Relaxed point defects in Sr4Ti3O10 (I4/mmm)

Each is one defect in a periodic cell, named by the atoms that it adds and removes. Nearby atoms may have rearranged, and its site needn't be the most stable one. Unless it was free, the lattice is the bulk crystal's, which may come from another functional.

One interstitial F atom (FO50Sr20Ti15, charge +1), loosely relaxed in r2SCAN:
86
Lattice="7.8094 3.9047 0 3.9047 -7.8094 0 1.9523 1.9523 -14.0729" pbc="T T T"
O 7.832 -1.972 -14.051
O 5.876 -0.034 -14.052
O 9.782 -0.014 -14.07
Ti 5.913 -1.984 -14.034
O 3.91 1.937 -14.047
Sr 7.896 -3.906 -12.188
O 5.842 -2.046 -12.15
Sr 3.961 -0.031 -12.188
Sr 7.873 0.001 -12.162
Sr 11.707 0.012 -12.203
Sr 7.823 3.866 -12.203
O 5.79 -5.816 -12.136
O 9.871 -1.988 -12.139
O 5.894 1.953 -12.142
O 9.774 1.956 -12.141
Ti 5.88 -5.855 -10.341
O 7.82 -1.969 -10.29
O 9.794 -3.918 -10.202
O 3.925 -1.907 -10.237
O 5.901 -0.014 -10.235
O 9.78 -0.004 -10.209
O 3.91 1.94 -10.223
Ti 5.892 1.946 -10.168
O 7.83 1.956 -10.195
Ti 9.783 1.979 -10.184
O 9.763 3.93 -10.179
O 5.882 -3.941 -10.081
Ti 5.916 -1.951 -10.149
Ti 9.794 -1.96 -10.131
O 11.759 -1.947 -10.015
Sr 3.878 -3.767 -8.516
Sr 7.862 -3.92 -8.406
Sr 3.983 -0.029 -8.415
Sr 7.842 -0.004 -8.405
Sr 7.825 3.883 -8.396
O 9.593 -2.009 -8.243
O 5.901 -1.915 -8.226
O 5.877 1.934 -8.22
O 9.779 1.97 -8.223
F 6.142 -6.022 -8.098
O 4.07 -4.963 -6.538
O 7.858 -3.977 -5.906
O 3.873 -3.623 -5.938
O 3.969 -0.017 -5.905
O 7.838 -0.003 -5.912
O 7.815 3.798 -5.912
Sr 5.916 -1.968 -5.723
Sr 9.761 -2.009 -5.75
Sr 5.882 1.907 -5.723
Sr 9.765 1.948 -5.724
Sr 6.03 -5.956 -5.646
O 5.874 -3.959 -3.98
Ti 7.865 -3.933 -3.956
O 3.929 -1.992 -3.951
Ti 3.974 -0.058 -3.953
Ti 7.87 -0.027 -3.979
Ti 7.853 3.879 -4.018
O 3.925 -5.88 -3.918
O 9.796 -3.924 -3.899
O 7.822 -1.985 -3.933
O 1.983 -0.034 -3.941
O 5.89 -0.043 -3.902
O 9.793 -0.043 -3.916
O 3.961 1.916 -3.862
O 7.829 1.919 -3.903
Ti 3.964 -3.944 -3.823
O 3.962 -3.891 -1.982
O 7.787 -3.9 -1.973
Sr 1.994 -1.976 -1.961
Sr 9.777 -1.98 -1.966
O 3.896 -0.075 -1.962
O 7.834 -0.029 -1.964
Sr 5.895 1.915 -1.975
O 7.876 3.863 -1.984
Sr 5.94 -5.894 -1.946
Sr 5.928 -1.964 -1.932
O 3.92 -5.876 -0.075
O 9.785 -3.919 -0.081
Ti 0.045 -0.018 -0.132
O 1.975 -3.919 -0.039
Ti 7.867 -3.926 -0.019
Ti 3.951 -0.037 -0.02
O 5.872 -0.014 -0.035
Ti 7.858 -0.01 -0.043
O 3.921 1.929 -0.046
O 7.826 1.946 -0.002

One interstitial F atom (FO50Sr20Ti15, charge +3), loosely relaxed in r2SCAN:
86
Lattice="7.8094 3.9047 0 3.9047 -7.8094 0 1.9523 1.9523 -14.0729" pbc="T T T"
O 5.892 -5.816 -12.138
O 5.904 -1.95 -12.126
O 9.792 -1.962 -12.136
Sr 3.945 -0.022 -12.054
Sr 7.859 0.024 -12.085
Sr 11.731 0.042 -12.098
O 5.91 1.937 -12.142
O 9.817 1.973 -12.132
Sr 7.853 3.919 -12.069
Sr 7.804 -3.816 -11.989
O 5.902 -3.888 -10.157
O 9.801 -3.897 -10.172
O 3.947 -1.937 -10.162
O 7.85 -1.928 -10.154
O 11.754 -1.939 -10.182
O 5.895 0.01 -10.176
O 9.809 0.013 -10.18
O 3.942 1.971 -10.172
O 7.853 1.97 -10.175
O 9.807 3.92 -10.187
Ti 5.891 -5.838 -10.116
Ti 5.882 -1.922 -10.081
Ti 9.8 -1.928 -10.11
Ti 5.885 1.977 -10.122
Ti 9.791 1.968 -10.104
Sr 3.939 -3.888 -8.374
Sr 7.858 -3.885 -8.353
Sr 3.938 0.029 -8.36
Sr 7.846 0.03 -8.368
Sr 7.843 3.928 -8.365
O 5.894 -5.849 -8.196
O 5.899 -1.931 -8.175
O 9.816 -1.941 -8.193
O 5.898 1.956 -8.197
O 9.795 1.976 -8.192
O 3.943 -3.884 -5.904
O 7.859 -3.894 -5.883
O 3.944 0.012 -5.88
O 7.846 0.019 -5.889
O 7.842 3.914 -5.886
Sr 5.896 -5.835 -5.726
Sr 5.89 -1.924 -5.703
Sr 9.8 -1.937 -5.714
Sr 5.893 1.972 -5.714
Sr 9.793 1.984 -5.718
Ti 3.933 -3.869 -3.998
Ti 7.855 -3.875 -3.966
Ti 3.939 0.03 -3.954
Ti 7.842 0.023 -3.977
Ti 7.847 3.93 -3.968
O 3.944 -5.835 -3.919
O 5.9 -3.88 -3.922
O 9.804 -3.89 -3.896
O 3.938 -1.937 -3.903
O 7.856 -1.932 -3.899
O 1.994 0.021 -3.909
O 5.905 0.02 -3.903
O 9.807 0.018 -3.917
O 3.941 1.967 -3.905
O 7.856 1.974 -3.895
Sr 5.848 -5.768 -2.088
O 3.951 -3.902 -1.955
Sr 1.99 -1.971 -2.022
Sr 5.906 -1.927 -1.993
Sr 9.778 -1.908 -1.98
Sr 5.9 1.966 -2.011
O 7.84 -3.915 -1.938
O 3.955 -0.018 -1.935
O 7.865 0.022 -1.945
O 7.846 3.942 -1.941
O 3.888 -5.841 -0.005
O 5.937 -4.03 -0.002
Ti 3.936 -3.928 -0.004
Ti 11.588 -3.868 -0.005
O 1.995 -3.831 -0.002
Ti 7.795 -3.764 -0.001
O 9.777 -3.784 -0.002
O 4.1 -1.999 -0.003
O 7.826 -1.931 -0.002
O 1.899 -0.429 0.001
Ti 4.06 -0.116 0
O 5.921 -0.045 -0.003
Ti 7.857 0.086 -0.001
O 2.399 0.9 -0.004
F 4.4 2.024 -0.002
O 7.722 1.971 -0.003

One interstitial F atom (FO50Sr20Ti15, charge +2, atomic moments summing to 0.9 μB), loosely relaxed in r2SCAN:
86
Lattice="7.8094 3.9047 0 3.9047 -7.8094 0 1.9523 1.9523 -14.0729" pbc="T T T"
O 7.831 -1.972 -14.057
O 5.88 -0.033 -14.053
O 3.913 1.939 -14.065
Ti 5.916 -1.987 -14.01
Sr 7.9 -3.914 -12.181
Sr 3.964 -0.024 -12.185
Sr 7.873 0.006 -12.159
Sr 11.71 0.013 -12.213
Sr 7.821 3.864 -12.205
O 5.807 -5.832 -12.142
O 5.875 -2.031 -12.136
O 9.858 -1.987 -12.139
O 5.897 1.955 -12.146
O 9.771 1.972 -12.143
Ti 5.89 -5.853 -10.347
O 9.797 -3.911 -10.198
O 7.836 -1.962 -10.244
Ti 9.8 -1.957 -10.15
O 3.933 -1.899 -10.249
O 5.911 -0.008 -10.222
O 9.788 0.001 -10.223
O 3.914 1.942 -10.212
Ti 5.895 1.95 -10.157
O 7.835 1.964 -10.194
Ti 9.777 1.989 -10.179
O 9.768 3.935 -10.158
O 5.892 -3.936 -10.1
Ti 5.914 -1.937 -10.141
O 11.764 -1.941 -10.041
Sr 3.89 -3.753 -8.596
Sr 7.867 -3.918 -8.412
Sr 3.974 -0.015 -8.416
Sr 7.856 0.011 -8.404
Sr 7.822 3.886 -8.401
O 9.654 -1.989 -8.222
O 5.888 -1.927 -8.221
O 5.881 1.945 -8.22
O 9.803 1.946 -8.219
F 6.108 -5.984 -8.085
O 4.003 -4.995 -6.591
O 3.908 -3.74 -5.985
O 7.841 -3.963 -5.902
O 3.952 -0.005 -5.901
O 7.824 -0.021 -5.907
O 7.826 3.804 -5.914
Sr 9.693 -2.065 -5.708
Sr 5.944 -1.93 -5.716
Sr 5.886 1.905 -5.719
Sr 9.743 1.968 -5.721
Sr 6.037 -5.971 -5.629
O 3.923 -5.872 -3.954
O 5.856 -3.953 -4.001
O 3.932 -2.013 -4.01
Ti 7.862 -0.018 -3.967
O 9.81 -0.037 -3.973
Ti 7.849 3.877 -4.013
Ti 7.855 -3.944 -3.941
O 9.783 -3.932 -3.9
O 7.823 -1.983 -3.922
Ti 3.972 -0.063 -3.941
O 1.978 -0.041 -3.933
O 5.891 -0.044 -3.896
O 3.948 1.911 -3.867
O 7.83 1.922 -3.904
Ti 3.949 -3.946 -3.772
O 3.945 -3.897 -1.968
O 7.769 -3.904 -1.976
O 3.898 -0.095 -1.971
O 7.874 -0.03 -1.971
Sr 5.896 1.912 -1.967
O 7.861 3.883 -1.991
Sr 5.944 -5.91 -1.929
Sr 1.98 -1.964 -1.94
Sr 5.934 -1.957 -1.917
Sr 9.766 -1.993 -1.941
O 3.921 -5.874 -0.057
O 9.779 -3.92 -0.077
Ti 0.045 -0.017 -0.131
O 3.923 1.928 -0.053
O 1.981 -3.915 -0.018
Ti 7.862 -3.933 -0.017
O 7.829 -1.965 -0.001
Ti 3.953 -0.043 -0.013
O 5.88 -0.013 -0.05
Ti 7.86 -0.01 -0.028
O 7.827 1.951 -0.018

One interstitial F atom (FO100Sr40Ti30, charge -1), relaxed in r2SCAN:
171
Lattice="11.7141 -3.9047 0 -3.9047 -11.7141 0 1.9523 1.9523 -14.0729" pbc="T T T"
Ti 9.766 -9.759 -14.069
O 0.001 -5.86 -14.056
Ti 9.771 -5.859 -14.056
O 11.721 -1.954 -14.062
O 1.956 -7.823 -14.027
O 9.761 -7.805 -14.03
O 7.811 -5.856 -14.023
O 3.912 -1.96 -14.021
O 1.959 -0.003 -14.019
Sr 3.897 -3.908 -12.152
Sr 7.822 -3.903 -12.15
Sr 3.903 0 -12.15
Sr 3.914 -11.722 -12.15
Sr 7.817 -11.721 -12.144
O 1.958 -9.789 -12.116
O 5.858 -9.764 -12.119
O 9.755 -9.787 -12.113
O -1.939 -9.734 -12.115
Sr 0.001 -7.812 -12.14
Sr 3.903 -7.812 -12.148
Sr 7.816 -7.815 -12.146
O 5.776 -5.868 -12.14
O 1.97 -5.838 -12.118
O 9.845 -5.839 -12.118
Sr 0.005 -3.904 -12.126
Sr 11.722 -3.909 -12.13
O 1.876 -1.986 -12.122
O 9.752 -1.956 -12.122
O 5.952 -1.947 -12.142
O 7.779 -5.865 -10.326
O 3.942 -1.95 -10.33
O 7.815 -13.656 -10.171
O 1.969 -11.715 -10.163
O 5.86 -11.716 -10.17
O 9.764 -11.716 -10.151
O 0.008 -9.764 -10.164
O 3.909 -9.765 -10.167
O 7.809 -9.764 -10.165
O 1.959 -7.815 -10.181
O 5.849 -7.817 -10.171
O 9.773 -7.815 -10.169
O 0.002 -5.875 -10.17
O 3.901 -5.863 -10.154
Ti 5.868 -5.862 -10.157
O 5.86 -3.908 -10.188
O 9.772 -3.904 -10.157
Ti 5.853 -1.952 -10.158
O 7.822 -1.954 -10.155
O 1.95 0.001 -10.177
Ti -1.948 -9.761 -10.134
Ti 1.959 -9.763 -10.137
Ti 5.86 -9.768 -10.135
Ti 9.765 -9.765 -10.128
Ti 1.962 -5.856 -10.129
Ti 9.75 -5.857 -10.097
O 1.949 -3.911 -10.147
Ti 1.969 -1.954 -10.103
Ti 9.762 -1.959 -10.129
O 11.717 -5.859 -10.013
Sr 3.909 -11.716 -8.38
Sr 7.811 -11.717 -8.371
Sr 0.008 -7.815 -8.372
Sr 3.906 -7.815 -8.381
Sr 7.785 -7.815 -8.382
Sr 3.939 -3.91 -8.389
Sr 7.784 -3.902 -8.388
Sr 3.937 0 -8.383
Sr 0.001 -3.956 -8.324
Sr 11.721 -3.862 -8.324
O -1.941 -9.757 -8.178
O 1.961 -9.754 -8.179
O 5.855 -9.772 -8.177
O 9.755 -9.775 -8.175
O 1.953 -5.883 -8.176
O 5.891 -5.862 -8.202
O 9.416 -5.859 -8.246
O 5.832 -1.959 -8.202
O 2.305 -1.949 -8.25
O 9.767 -1.94 -8.177
F 0.004 -1.957 -7.037
O 0.019 -11.718 -5.895
O 3.901 -11.712 -5.895
O 7.81 -11.746 -5.873
O 0.01 -7.785 -5.871
O 3.91 -7.82 -5.897
O 7.812 -7.813 -5.892
O 3.937 -3.916 -5.9
O 7.796 -3.899 -5.897
O -0.01 -4.258 -5.824
O 11.728 -3.56 -5.829
Sr 2.004 -1.952 -5.751
Sr 5.861 -13.639 -5.692
Sr 1.96 -9.763 -5.693
Sr 5.86 -9.768 -5.692
Sr 9.757 -9.791 -5.684
Sr -1.942 -9.736 -5.687
Sr 1.956 -5.894 -5.69
Sr 5.862 -5.86 -5.702
Sr 9.72 -5.871 -5.748
Sr 5.861 -1.957 -5.702
O 0.005 -1.956 -4.057
Ti 0.008 -3.925 -3.971
Ti 11.717 -3.894 -3.979
Ti 0.001 -11.713 -3.944
O 1.959 -11.716 -3.906
Ti 3.905 -11.716 -3.937
O 5.857 -11.709 -3.898
Ti 7.81 -11.726 -3.918
O 0.007 -9.774 -3.919
O 3.909 -9.766 -3.904
O 7.81 -9.759 -3.915
O -1.95 -7.814 -3.898
Ti 0.004 -7.805 -3.915
O 1.961 -7.824 -3.889
Ti 3.914 -7.814 -3.939
O 5.858 -7.815 -3.923
Ti 7.814 -7.819 -3.935
O 9.765 -7.808 -3.885
O 3.91 -5.864 -3.911
O 7.801 -5.86 -3.904
O 1.963 -3.902 -3.936
Ti 3.908 -3.909 -3.946
O 5.863 -3.91 -3.893
Ti 7.817 -3.909 -3.944
O 9.765 -3.914 -3.925
O 3.924 -1.957 -3.904
O 7.813 -1.953 -3.91
O 1.959 -0.012 -3.907
O 7.809 -13.637 -3.749
O 0.01 -5.896 -3.746
O 0.008 -11.703 -1.953
O 3.907 -11.721 -1.955
O 3.935 -7.813 -1.957
O 7.775 -7.825 -1.953
O 3.882 -3.915 -1.961
O 7.841 -3.901 -1.961
O 0.044 -3.833 -1.953
Sr 5.862 -13.675 -1.925
O 7.814 -11.636 -1.932
Sr -1.948 -9.773 -1.924
Sr 1.952 -9.767 -1.926
Sr 5.864 -9.759 -1.921
Sr 9.761 -9.757 -1.922
O -0.018 -7.902 -1.936
Sr 1.958 -5.853 -1.924
Sr 5.865 -5.863 -1.932
Sr 9.771 -5.865 -1.945
O 11.714 -3.982 -1.95
Sr 1.953 -1.958 -1.945
Sr 5.86 -1.957 -1.935
O 9.764 -7.812 -0.061
O 5.871 -3.906 -0.052
O 3.91 -13.669 0.001
O 7.815 -13.668 -0.042
O -1.947 -11.716 -0.002
Ti 0.002 -11.719 0
O 1.957 -11.72 0
Ti 3.909 -11.719 -0.001
O 5.859 -11.721 0.001
O 3.911 -9.768 -0.007
Ti 0.002 -7.817 -0.002
O 1.949 -7.815 -0.041
Ti 3.902 -7.812 0.001
O 0.003 -5.863 -0.048
O 3.91 -5.861 -0.003
O 7.814 -5.857 -0.009
Ti -0.002 -3.903 0
Ti 3.915 -3.908 -0.004
Ti 7.816 -3.909 -0.006
O 3.907 -1.957 -0.015
Ti 0.004 -0.009 -0.011
